Relaxed structures: LaAl0.25Sc0.75O3/SrHf0.5Ge0.5O3 on KTaO3(001)

Each layer is strained to the substrate's lattice, and an alloy is one ordered cell. In a superlattice, the layers' middles were held while the interfaces relaxed.

Bulk SrHf0.5Ge0.5O3, strained in its (001) plane, started from a⁻a⁻c⁻ tilts (SrHf0.5Ge0.5O3), relaxed in r2SCAN:
{"group": "P-1", "cell": {"a": 5.589, "b": 5.589, "c": 5.59, "alpha": 91.1, "beta": 119.36, "gamma": 119.36}, "sites": [["Ge", "1g", 0, 0.5, 0.5], ["Hf", "1a", 0, 0, 0], ["O", "2i", 0.0005, 0.7244, 0.2439], ["O", "2i", 0.0345, 0.2624, 0.2942], ["O", "2i", 0.4806, 0.7578, 0.7575], ["Sr", "2i", 0.4997, 0.75, 0.25]]}

A superlattice of the two layers (3 Al, 7 Ge, 6 Hf, 11 La, 72 O, 8 Sc and 13 Sr atoms), relaxed in r2SCAN:
120
Lattice="5.643 0 0 0 5.643 0 0.0611 0.012 47.4231" pbc="T T T"
Ge 2.782 2.799 0.014
O 4.196 1.464 0.257
O 4.206 4.242 0.252
O 0.302 0.062 1.846
La 2.803 5.588 1.849
La 5.629 2.745 1.86
O 2.505 2.88 1.866
O 3.871 1.061 3.643
O 4.591 3.887 3.66
Sc 5.617 0.021 3.951
Sc 2.848 2.839 3.952
O 1.087 1.752 4.238
O 1.73 4.567 4.255
La 2.79 0.174 6.002
O 3.29 2.707 5.972
La 0.045 3.021 6.008
O 5.202 5.545 6.068
O 1.514 4.45 7.648
O 1.213 1.518 7.653
Al 0.018 0.004 7.992
Sc 2.84 2.826 7.992
O 4.166 1.202 8.337
O 4.466 4.134 8.332
O 0.492 0.113 9.891
La 5.629 2.63 9.941
La 2.884 5.474 9.942
O 2.355 2.958 9.979
O 3.974 1.124 11.603
O 4.55 3.95 11.625
Sc 0.027 0.007 11.989
Sc 2.849 2.828 11.989
O 1.148 1.706 12.352
O 1.724 4.533 12.374
La 2.814 0.182 14.035
O 3.342 2.698 13.998
La 0.069 3.026 14.036
O 5.206 5.543 14.086
O 1.229 1.524 15.633
O 1.528 4.452 15.639
Al 0.029 0.014 15.97
Sc 2.859 2.828 15.982
O 4.182 1.208 16.317
O 4.478 4.143 16.322
O 0.493 0.118 17.848
La 5.648 2.645 17.927
La 2.89 5.48 17.937
O 2.397 2.931 17.967
O 3.988 1.133 19.603
O 4.576 3.921 19.671
Sc 0.064 5.643 19.903
Sc 2.844 2.826 19.983
O 1.724 4.516 20.217
O 1.111 1.748 20.275
Sr 2.857 0.132 21.95
La 0.068 3.001 21.915
O 5.358 5.536 21.978
O 3.24 2.82 22.091
O 1.455 1.565 23.715
O 1.553 4.241 23.731
Ge 2.897 2.863 23.937
Hf 0.036 0.052 23.966
O 4.198 1.462 24.158
O 4.273 4.166 24.188
O 2.616 2.841 25.808
Sr 2.887 0.006 25.926
Sr 0.05 2.846 25.93
O 0.3 0.027 26.007
O 4.347 1.38 27.71
O 4.337 4.307 27.707
Ge 0.062 0.017 27.864
Hf 2.87 2.835 27.857
O 1.417 1.369 28.022
O 1.405 4.295 28.015
O 5.492 0.014 29.724
Sr 2.877 0.013 29.822
Sr 0.054 2.834 29.82
O 3.073 2.837 29.897
O 1.52 1.477 31.635
O 1.522 4.191 31.635
Hf 0.054 0.012 31.765
Ge 2.876 2.834 31.765
O 4.23 1.476 31.895
O 4.231 4.19 31.895
O 2.691 2.834 33.636
Sr 2.877 0.012 33.722
Sr 0.055 2.833 33.723
O 0.241 0.012 33.809
O 4.344 1.368 35.55
O 4.345 4.297 35.55
Ge 0.056 0.012 35.68
Hf 2.878 2.834 35.68
O 1.41 1.37 35.809
O 1.412 4.299 35.809
Sr 2.878 0.012 37.638
O 5.514 0.012 37.55
Sr 0.057 2.834 37.636
O 3.064 2.833 37.724
O 1.526 1.478 39.491
O 1.53 4.189 39.492
Hf 0.06 0.011 39.631
Ge 2.881 2.832 39.615
O 4.233 1.475 39.747
O 4.236 4.185 39.748
O 2.705 2.83 41.513
Sr 0.055 2.832 41.605
Sr 2.886 5.652 41.602
O 0.236 5.652 41.691
O 4.353 1.365 43.46
O 4.344 4.301 43.456
Hf 2.88 2.829 43.561
Ge 0.06 5.648 43.625
O 1.419 1.358 43.714
O 1.407 4.287 43.713
O 5.497 0.015 45.541
Sr 0.059 2.802 45.549
Sr 2.904 5.637 45.549
O 3.094 2.843 45.617
O 1.523 1.402 47.314
O 1.451 4.188 47.31
Al 0.125 5.604 47.394
